Relaxed structures: P4/nmm BiOBr(001) on Fd-3m C(100)

2 cells of BiOBr(001) on 5 of C(100), with [1-10] along [01-3]; the film is strained by +1.4% and +1.4% in the plane and −1.5% along its normal. The learned potential PET-MAD placed the film on the substrate, for up to three pairs of terminations. DFT then relaxed up to 6 Å on each side of the interface, with the rest of the substrate held and the rest of the film rigid, and the same atoms of each slab alone.

The interface (12 Bi, 12 Br, 80 C, 10 H and 12 O atoms), relaxed in r2SCAN+rVV10:
126
Lattice="2.5165 5.0329 0 -5.0329 2.5165 0 0 0 51.2" pbc="T T F"
H -0.246 1.26 6.545
H -2.762 3.776 6.545
H -0.246 3.776 6.545
H -2.762 6.292 6.545
H -0.246 6.293 6.545
H -1.362 1.256 7.31
H -3.878 3.772 7.31
H -1.362 3.772 7.31
H 1.154 3.772 7.31
H -1.362 6.288 7.31
C -2.368 1.259 7.562
C 0.148 1.259 7.562
C -2.368 3.776 7.562
C 0.148 3.776 7.562
C -2.368 6.292 7.562
C -2.522 2.517 8.397
C -0.005 2.517 8.397
C -2.522 5.034 8.397
C -0.005 5.033 8.397
C 2.511 5.034 8.397
C -3.776 2.517 9.296
C -1.26 2.517 9.296
C 1.256 2.517 9.296
C -1.26 5.033 9.296
C 1.256 5.033 9.296
C -1.258 1.258 10.179
C -3.774 3.774 10.179
C -1.258 3.775 10.179
C 1.259 3.775 10.179
C -1.258 6.291 10.179
C -2.517 1.258 11.067
C 0 1.258 11.067
C -2.517 3.774 11.067
C 0 3.774 11.067
C -2.517 6.291 11.067
C 0 0 11.953
C -2.517 2.517 11.953
C 0 2.517 11.953
C -2.517 5.033 11.953
C 0 5.033 11.953
C -3.775 2.517 12.842
C -1.258 2.517 12.842
C 1.258 2.517 12.842
C -1.258 5.033 12.842
C 1.258 5.033 12.842
C -1.258 1.258 13.732
C -3.775 3.775 13.732
C -1.258 3.775 13.732
C 1.258 3.775 13.732
C -1.258 6.291 13.732
C -2.516 1.258 14.622
C 0 1.258 14.622
C -2.517 3.775 14.622
C 0 3.775 14.622
C -2.517 6.291 14.622
C 0 0 15.512
C -2.517 2.517 15.512
C 0 2.517 15.512
C -2.517 5.033 15.512
C 0 5.033 15.512
C -3.775 2.517 16.401
C -1.258 2.517 16.401
C 1.258 2.517 16.401
C -1.258 5.033 16.401
C 1.258 5.033 16.401
C -1.254 1.257 17.279
C -3.777 3.774 17.297
C -1.26 3.777 17.278
C 1.264 3.762 17.299
C -1.263 6.302 17.3
C -2.51 1.285 18.144
C -0.004 3.75 18.144
C -0.004 1.219 18.189
C -2.515 3.819 18.189
C -2.519 6.291 18.244
C -0.013 2.43 19.042
C -2.487 2.607 19.043
C 0.005 5.034 18.951
C -2.492 5.049 19.157
C 2.5 5.015 19.163
C -1.251 2.525 19.984
C 1.193 2.47 20.036
C -3.742 2.558 20.048
C -1.158 5.042 19.98
C 1.165 5.029 19.989
C -1.811 1.278 20.663
C -0.697 3.769 20.658
C 0.685 3.76 20.678
C -0.679 6.31 20.655
C -3.605 3.781 20.85
Br -0.601 1.697 23.428
Br -1.903 5.569 23.404
Bi -3.144 2.982 24.907
Bi 0.65 4.24 24.936
O -1.245 3.621 26.146
O -3.765 4.881 26.148
O 0.006 6.136 26.142
O -2.505 7.392 26.142
Bi -0.623 1.735 27.363
Bi -1.873 5.496 27.366
Br -3.134 2.996 28.876
Br 0.641 4.254 28.876
Br -0.616 1.74 31.404
Br -1.874 5.515 31.404
Bi -3.133 2.999 32.925
Bi 0.642 4.258 32.925
O -1.245 3.627 34.153
O -3.763 4.885 34.152
O 0.011 6.144 34.152
O -2.503 7.401 34.153
Bi -0.616 1.74 35.38
Bi -1.874 5.515 35.38
Br -3.134 2.996 36.899
Br 0.641 4.254 36.899
Br -0.616 1.74 39.428
Br -1.874 5.515 39.428
Bi -3.137 3.001 40.941
Bi 0.638 4.26 40.941
O -1.249 3.629 42.163
O -3.765 4.886 42.166
O 0.01 6.144 42.166
O -2.507 7.404 42.163
Bi -0.622 1.741 43.382
Bi -1.88 5.515 43.382
Br -3.134 2.997 44.947
Br 0.641 4.256 44.947

The strained slab of P4/nmm BiOBr(001) alone (12 Bi, 12 Br and 12 O atoms), relaxed in r2SCAN+rVV10:
36
Lattice="2.5165 5.0329 0 -5.0329 2.5165 0 0 0 35.84" pbc="T T F"
Br -0.045 1.19 7.122
Br -1.301 4.964 7.123
Bi -2.558 2.455 8.688
Bi 1.216 3.713 8.687
O -0.67 3.083 9.906
O -3.189 4.34 9.907
O 0.588 5.598 9.906
O -1.928 6.856 9.904
Bi -0.041 1.197 11.13
Bi -1.298 4.973 11.13
Br -2.558 2.452 12.646
Br 1.217 3.711 12.646
Br -0.04 1.197 15.174
Br -1.298 4.972 15.174
Bi -2.557 2.456 16.695
Bi 1.218 3.714 16.695
O -0.669 3.083 17.923
O -3.187 4.342 17.923
O 0.587 5.6 17.923
O -1.927 6.858 17.923
Bi -0.04 1.197 19.15
Bi -1.298 4.972 19.15
Br -2.558 2.452 20.67
Br 1.217 3.711 20.67
Br -0.04 1.197 23.198
Br -1.298 4.972 23.198
Bi -2.561 2.458 24.711
Bi 1.214 3.716 24.711
O -0.673 3.085 25.933
O -3.189 4.343 25.936
O 0.586 5.601 25.936
O -1.931 6.86 25.933
Bi -0.046 1.197 27.153
Bi -1.304 4.972 27.153
Br -2.557 2.454 28.718
Br 1.217 3.712 28.718
